Relaxed structures from a DFT study of the reaction H* + H* → H2(g) (recombinative desorption) with one atom from each of two neighbouring top atoms that aren't dimerised (SiH-H and SiH-H) on H-covered Si(001)-2×1, strained by +3.0% in its plane

They can include metastable forms and reference structures, such as a clean host or a free molecule. Learned potentials proposed many of the starting structures, and made any amorphous part.

A slab (H50Si112), relaxed in r2SCAN+rVV10 with the first 64 atoms held:
162
Lattice="15.836 0 0 0 15.836 0 0 0 25" pbc="T T F"
H 1.98 0.826 6
H 5.939 0.826 6
H 9.898 0.826 6
H 13.857 0.826 6
H 1.98 3.134 6
H 5.939 3.134 6
H 9.898 3.134 6
H 13.857 3.134 6
H 1.98 4.785 6
H 5.939 4.785 6
H 9.898 4.785 6
H 13.857 4.785 6
H 1.98 7.093 6
H 5.939 7.093 6
H 9.898 7.093 6
H 13.857 7.093 6
H 1.98 8.743 6
H 5.939 8.743 6
H 9.898 8.743 6
H 13.857 8.743 6
H 1.98 11.052 6
H 5.939 11.052 6
H 9.898 11.052 6
H 13.857 11.052 6
H 1.98 12.703 6
H 5.939 12.703 6
H 9.898 12.703 6
H 13.857 12.703 6
H 1.98 15.011 6
H 5.939 15.011 6
H 9.898 15.011 6
H 13.857 15.011 6
Si 1.98 1.98 6.942
Si 5.939 1.98 6.942
Si 9.898 1.98 6.942
Si 13.857 1.98 6.942
Si 1.98 5.939 6.942
Si 5.939 5.939 6.942
Si 9.898 5.939 6.942
Si 13.857 5.939 6.942
Si 1.98 9.898 6.942
Si 5.939 9.898 6.942
Si 9.898 9.898 6.942
Si 13.857 9.898 6.942
Si 1.98 13.857 6.942
Si 5.939 13.857 6.942
Si 9.898 13.857 6.942
Si 13.857 13.857 6.942
Si 0 1.98 8.273
Si 3.959 1.98 8.273
Si 7.918 1.98 8.273
Si 11.877 1.98 8.273
Si 0 5.939 8.273
Si 3.959 5.939 8.273
Si 7.918 5.939 8.273
Si 11.877 5.939 8.273
Si 0 9.898 8.273
Si 3.959 9.898 8.273
Si 7.918 9.898 8.273
Si 11.877 9.898 8.273
Si 0 13.857 8.273
Si 3.959 13.857 8.273
Si 7.918 13.857 8.273
Si 11.877 13.857 8.273
Si 3.992 0 9.601
Si 7.885 0 9.6
Si 11.91 0 9.6
Si 15.803 0 9.601
Si 3.987 3.955 9.591
Si 7.895 3.964 9.61
Si 11.899 3.964 9.61
Si 15.808 3.955 9.591
Si 3.99 7.918 9.598
Si 7.885 7.918 9.602
Si 11.91 7.918 9.602
Si 15.805 7.918 9.598
Si 3.987 11.882 9.591
Si 7.896 11.872 9.61
Si 11.9 11.872 9.61
Si 15.809 11.882 9.591
Si 1.98 0 10.834
Si 9.898 0 10.835
Si 1.979 3.956 10.831
Si 1.98 7.918 10.834
Si 9.898 7.918 10.841
Si 1.979 11.88 10.831
Si 9.897 3.993 10.883
Si 9.898 11.843 10.883
Si 5.939 0 11.022
Si 13.856 0 11.022
Si 5.929 3.945 11
Si 13.866 3.945 11
Si 5.934 7.918 11.017
Si 13.861 7.918 11.017
Si 5.929 11.891 11
Si 13.866 11.891 11
Si 1.979 1.979 12.112
Si 9.897 1.983 12.117
Si 1.979 5.935 12.108
Si 1.979 9.9 12.108
Si 1.979 13.857 12.112
Si 9.898 13.854 12.118
Si 9.898 5.996 12.186
Si 9.897 9.84 12.187
Si 5.938 1.979 12.398
Si 13.857 1.979 12.398
Si 5.92 5.912 12.365
Si 13.875 5.912 12.366
Si 5.92 9.924 12.366
Si 13.875 9.924 12.366
Si 5.938 13.857 12.398
Si 13.857 13.857 12.398
Si 0.129 1.979 13.595
Si 3.829 1.979 13.594
Si 8.047 1.978 13.598
Si 11.747 1.978 13.598
Si 0.13 5.934 13.587
Si 3.829 5.934 13.586
Si 7.988 5.931 13.602
Si 11.807 5.931 13.603
Si 0.129 9.901 13.586
Si 3.829 9.902 13.586
Si 7.988 9.905 13.603
Si 11.806 9.905 13.603
Si 0.13 13.856 13.594
Si 3.829 13.856 13.594
Si 8.047 13.858 13.598
Si 11.748 13.858 13.598
Si 0.769 0 14.769
Si 3.19 0 14.769
Si 8.686 0 14.775
Si 11.108 0 14.775
Si 0.768 3.959 14.769
Si 3.19 3.959 14.767
Si 8.682 3.959 14.773
Si 11.113 3.959 14.774
Si 0.768 7.918 14.755
Si 3.191 7.918 14.755
Si 0.769 11.876 14.767
Si 3.19 11.876 14.768
Si 8.681 11.877 14.774
Si 11.113 11.877 14.774
Si 7.816 7.918 14.897
Si 11.98 7.918 14.897
H 6.438 7.918 15.477
H 13.357 7.918 15.477
H 8.767 7.918 16.041
H 11.029 7.918 16.041
H 0.276 -0.001 16.179
H 3.683 0 16.179
H 8.193 0 16.185
H 11.601 0 16.185
H 11.593 3.95 16.189
H 0.274 3.961 16.178
H 3.684 3.962 16.177
H 8.202 3.95 16.188
H 0.285 7.917 16.168
H 3.674 7.918 16.168
H 0.274 11.873 16.177
H 3.684 11.874 16.178
H 8.202 11.887 16.189
H 11.593 11.886 16.188
